Relaxed structures from a DFT study of Re on Ga's site in InGaZnO4 (P2/m)

They can include metastable forms and reference structures, such as a clean host or a free molecule. Learned potentials proposed many of the starting structures, and made any amorphous part.

A periodic cell (Ga23In24O96ReZn24, charge +2, net moment 2 μB), relaxed in HSE06:
168
Lattice="-6.6269 -7.6318 8.5523 -6.6422 7.5823 -8.6074 -3.3892 -9.5682 -8.6349" pbc="T T T"
O -9.931 -1.959 -14.878
Re -8.354 -2.922 -14.742
O -13.348 -5.787 -12.836
O -6.718 -5.78 -12.797
O -8.387 -2.942 -12.785
O -10.007 -0.08 -12.807
O -9.994 -5.778 -12.681
O -11.638 -2.914 -12.69
O -8.318 2.808 -12.666
In -11.682 -4.843 -11.685
In -8.338 0.9 -11.656
In -8.365 -4.865 -11.605
In -10.04 -1.96 -11.612
In -6.661 -1.943 -11.611
O -11.723 -6.776 -10.703
O -6.722 -3.877 -10.676
O -8.366 -1.029 -10.677
O -8.362 -6.762 -10.553
O -10.016 -3.88 -10.563
Ga -15.007 -6.777 -8.655
Zn -11.674 -6.748 -8.719
Zn -5.043 -6.719 -8.685
Zn -6.688 -3.865 -8.674
Zn -8.334 -1.007 -8.68
Ga -6.72 -9.589 -8.62
Ga -8.37 -6.744 -8.603
Ga -10.021 -3.889 -8.61
Ga -5.023 -1.001 -8.583
Ga -6.669 1.852 -8.595
Ga -8.316 4.709 -8.605
O -13.399 -7.792 -8.383
O -6.753 -7.712 -8.413
O -8.406 -4.86 -8.448
O -10.058 -1.999 -8.436
O -9.975 -7.665 -8.318
O -11.623 -4.815 -8.33
O -4.981 -4.788 -8.305
O -6.627 -1.924 -8.314
O -8.274 0.937 -8.3
O -6.689 3.752 -8.348
O -6.752 -9.59 -6.459
O -15.018 -6.759 -6.482
O -8.393 -6.739 -6.47
O -10.032 -3.9 -6.484
O -11.687 -1.043 -6.469
O -9.947 -9.545 -6.367
O -11.594 -6.692 -6.372
O -13.249 -3.851 -6.377
O -3.407 -3.87 -6.442
O -6.621 -3.816 -6.356
O -5.051 -1.02 -6.443
O -6.689 1.822 -6.438
O -8.35 4.688 -6.422
O -13.423 -9.648 -6.279
O -4.983 -6.653 -6.336
O -8.257 -0.969 -6.35
O -9.904 1.891 -6.341
Ga -8.342 -10.525 -6.16
Ga -9.984 -7.661 -6.154
Ga -11.634 -4.807 -6.173
Ga -8.3 0.907 -6.158
O -4.921 4.798 -6.233
Zn -11.577 -10.581 -6.065
Zn -6.695 -7.654 -6.062
Zn -13.304 -7.583 -6.063
Ga -3.369 -7.552 -6.113
Zn -8.327 -4.806 -6.064
Ga -5.012 -4.77 -6.129
Zn -9.975 -1.96 -6.114
Ga -6.648 -1.94 -6.144
Zn -5.126 -10.558 -6.041
Zn -3.347 -1.936 -6.044
Zn -4.992 0.901 -6.025
Zn -6.719 3.709 -6.007
O -13.306 -1.978 -4.251
O -8.352 -10.531 -4.222
O -9.999 -7.667 -4.217
O -11.645 -4.819 -4.23
O -5.015 -4.79 -4.191
O -6.649 -1.952 -4.199
O -8.299 0.913 -4.212
O -9.993 -13.376 -4.11
O -11.649 -10.524 -4.102
O -13.289 -7.674 -4.099
O -6.658 -7.645 -4.083
O -8.296 -4.789 -4.083
O -9.943 -1.952 -4.127
O -3.323 -1.923 -4.057
O -11.606 0.927 -4.128
O -4.967 0.928 -4.041
In -11.637 -1.011 -3.21
In -11.664 -12.449 -3.098
In -8.354 -12.434 -3.09
In -9.992 -9.574 -3.094
In -6.693 -9.562 -3.089
In -11.639 -6.713 -3.088
In -8.331 -6.706 -3.081
In -5.025 -6.689 -3.075
In -13.3 -3.873 -3.13
In -9.975 -3.856 -3.118
In -6.663 -3.843 -3.059
In -3.347 -3.835 -3.058
In -8.297 -1.003 -3.141
In -1.677 -0.977 -3.075
In -9.959 1.875 -3.145
In -4.991 -0.988 -3.047
In -6.645 1.857 -3.047
In -3.317 1.868 -3.036
O -11.686 -14.378 -2.118
O -6.709 -11.483 -2.097
O -8.358 -8.623 -2.093
O -3.373 -5.757 -2.069
O -10.004 -5.749 -2.086
O -11.652 -2.893 -2.132
O -5.019 -2.901 -2.056
O -6.692 -0.065 -2.058
O -8.349 -14.372 -1.978
O -10.002 -11.484 -1.988
O -11.638 -8.617 -1.98
O -5.034 -8.591 -1.951
O -13.294 -5.756 -1.982
O -6.668 -5.743 -1.954
O -9.977 -0.053 -2.043
O -8.339 -2.873 -1.945
O -1.659 -2.866 -1.927
O -3.306 -0.034 -1.921
Zn -11.624 -2.937 -0.204
Ga -9.945 -0.034 -0.196
Zn -6.687 -11.476 -0.111
Zn -8.336 -8.614 -0.11
Zn -9.98 -5.76 -0.104
Zn -3.343 -5.731 -0.087
Zn -4.993 -2.88 -0.075
Zn -6.639 -0.026 -0.079
Ga -10.011 -11.493 -0.043
Ga -5.032 -8.604 -0.008
Ga -6.681 -5.747 -0.016
Ga -8.336 -2.892 -0.016
O -8.403 -12.483 0.151
O -10.045 -9.613 0.156
O -11.689 -6.749 0.158
O -5.064 -6.719 0.195
O -6.728 -3.86 0.188
O -9.958 -15.307 0.319
O -6.628 -9.536 0.284
O -8.277 -6.674 0.285
O -3.272 -3.791 0.313
O -8.411 -0.994 0.26
O -1.693 -0.984 0.263
O -4.931 -0.94 0.317
O -9.951 -3.8 0.353
O -11.526 -0.949 0.357
O -6.701 -5.761 2.139
O -8.26 -8.58 2.235
O -9.901 -5.743 2.25
O -8.328 -2.912 2.162
O -4.917 -2.836 2.257
Ga -6.649 -9.551 2.408
Ga -8.282 -6.71 2.437
Zn -8.326 -12.39 2.509
Zn -4.987 -6.681 2.489
Ga -9.867 -3.897 2.474
Zn -6.611 -3.84 2.54
Ga -3.316 -3.817 2.458
O -8.298 -6.7 4.384
In -6.632 -5.732 5.488
O -6.633 -7.666 6.475
Zn -6.657 -7.622 8.404

A periodic cell (Ga23In24O96ReZn24, charge +2, net moment 2 μB), relaxed in HSE06:
168
Lattice="-6.6269 -7.6318 8.5523 -6.6422 7.5823 -8.6074 -3.3892 -9.5682 -8.6349" pbc="T T T"
O -9.958 -1.919 -14.866
O -13.336 -5.804 -12.845
O -6.708 -5.785 -12.802
O -8.366 -2.929 -12.795
O -10.035 -0.09 -12.784
O -10.004 -5.79 -12.674
O -11.642 -2.927 -12.679
O -8.311 2.809 -12.649
In -11.682 -4.86 -11.68
In -8.355 -4.849 -11.669
In -10.013 -2.014 -11.603
In -6.685 -1.966 -11.649
In -8.31 0.908 -11.609
O -11.729 -6.782 -10.691
O -6.707 -3.895 -10.669
O -8.37 -1.026 -10.675
O -8.343 -6.751 -10.554
O -10.01 -3.911 -10.552
Zn -5.067 -6.707 -8.782
Zn -11.676 -6.743 -8.712
Zn -6.692 -3.868 -8.684
Zn -8.336 -1.014 -8.672
Ga -13.373 -9.61 -8.649
Ga -6.711 -9.59 -8.63
Ga -8.368 -6.738 -8.618
Ga -10.018 -3.893 -8.602
Ga -11.669 -1.038 -8.609
Ga -5.033 -1.01 -8.594
Ga -6.672 1.85 -8.581
Ga -8.317 4.703 -8.594
O -13.448 -7.711 -8.373
O -6.73 -7.701 -8.37
O -8.401 -4.861 -8.411
O -10.054 -2.009 -8.446
O -6.71 3.734 -8.392
O -9.969 -7.658 -8.316
O -11.623 -4.813 -8.316
O -6.629 -1.937 -8.303
O -8.275 0.927 -8.312
O -4.98 -4.824 -8.231
O -13.365 -9.63 -6.471
O -8.4 -6.739 -6.457
O -10.041 -3.888 -6.468
O -11.68 -1.049 -6.482
O -9.954 -9.553 -6.376
O -6.745 -9.611 -6.448
O -11.596 -6.694 -6.365
O -3.397 -3.858 -6.426
O -13.243 -3.841 -6.37
O -8.269 -0.965 -6.354
O -5.055 -1.019 -6.441
O -6.699 1.831 -6.442
O -8.338 4.673 -6.437
O -15.071 -6.797 -6.278
O -4.937 -6.691 -6.269
O -6.631 -3.802 -6.334
O -9.905 1.882 -6.348
O -4.922 4.739 -6.301
Ga -14.904 -10.614 -6.16
Ga -8.354 -10.534 -6.175
Ga -9.99 -7.674 -6.158
Ga -11.632 -4.81 -6.152
Zn -11.649 -10.558 -6.093
Zn -13.225 -7.73 -6.063
Re -3.36 -7.653 -6.133
Zn -8.343 -4.803 -6.06
Ga -5.017 -4.701 -6.111
Zn -9.976 -1.955 -6.063
Ga -6.66 -1.919 -6.128
Ga -8.296 0.911 -6.142
Zn -5.114 -10.59 -6.033
Zn -6.774 -7.707 -6.039
Zn -3.348 -1.907 -6.042
Zn -4.995 0.915 -6.042
Zn -6.64 3.752 -6.023
O -10.001 -13.372 -4.154
O -8.354 -10.519 -4.227
O -10 -7.679 -4.22
O -11.648 -4.816 -4.215
O -5.013 -4.811 -4.198
O -13.293 -1.968 -4.228
O -6.663 -1.939 -4.189
O -8.298 0.899 -4.197
O -11.641 -10.525 -4.108
O -13.298 -7.673 -4.1
O -6.644 -7.645 -4.081
O -8.306 -4.794 -4.081
O -9.945 -1.938 -4.081
O -3.324 -1.924 -4.057
O -11.591 0.899 -4.125
O -4.971 0.928 -4.055
In -8.354 -12.424 -3.171
In -11.669 -12.449 -3.146
In -10.002 -9.583 -3.088
In -6.688 -9.574 -3.076
In -11.641 -6.723 -3.093
In -8.341 -6.711 -3.087
In -13.287 -3.862 -3.087
In -9.98 -3.855 -3.079
In -6.673 -3.838 -3.074
In -11.623 -1.005 -3.116
In -8.311 -0.992 -3.058
In -4.996 -0.984 -3.057
In -1.679 -0.972 -3.073
In -9.945 1.848 -3.139
In -3.326 1.874 -3.073
In -5.046 -6.691 -3.003
In -3.344 -3.831 -3.047
In -6.639 1.863 -3.045
O -11.67 -14.384 -2.158
O -8.372 -14.352 -2.069
O -6.729 -11.507 -2.094
O -8.357 -8.632 -2.096
O -10.006 -5.772 -2.092
O -3.372 -5.76 -2.068
O -11.652 -2.898 -2.084
O -5.021 -2.906 -2.067
O -6.668 -0.05 -2.055
O -9.997 -11.521 -1.977
O -11.65 -8.633 -1.986
O -5.022 -8.612 -1.954
O -13.286 -5.766 -1.978
O -8.316 -2.892 -1.952
O -6.682 -5.74 -1.949
O -1.673 -2.856 -1.925
O -9.987 -0.022 -1.943
O -3.308 -0.015 -1.925
Ga -8.34 -14.333 -0.222
Zn -6.68 -11.479 -0.11
Zn -8.335 -8.625 -0.109
Zn -9.984 -5.763 -0.108
Zn -3.34 -5.738 -0.071
Zn -11.628 -2.909 -0.102
Zn -4.991 -2.88 -0.085
Zn -6.641 -0.029 -0.073
Ga -10.012 -11.508 -0.046
Ga -6.68 -5.753 -0.007
Ga -8.329 -2.896 -0.014
O -8.405 -12.523 0.226
O -10.051 -9.632 0.153
O -11.693 -6.762 0.157
O -5.064 -6.73 0.173
O -6.712 -3.868 0.197
O -8.376 -1.009 0.189
O -9.921 -15.248 0.331
O -6.629 -9.546 0.279
O -8.276 -6.685 0.286
O -9.925 -3.823 0.287
O -3.28 -3.795 0.309
O -1.695 -0.98 0.261
O -4.92 -0.939 0.315
O -11.599 -0.949 0.355
O -6.693 -5.774 2.14
O -8.349 -2.91 2.141
O -8.255 -8.583 2.232
O -9.909 -5.729 2.237
O -4.91 -2.84 2.268
Ga -6.64 -9.538 2.436
Ga -8.297 -6.7 2.41
Ga -9.93 -3.859 2.439
Zn -8.31 -12.314 2.546
Zn -4.981 -6.692 2.496
Zn -6.635 -3.83 2.491
Ga -3.306 -3.824 2.451
O -8.312 -6.709 4.358
In -6.643 -5.742 5.399
O -6.658 -7.624 6.477
Zn -6.63 -7.668 8.405
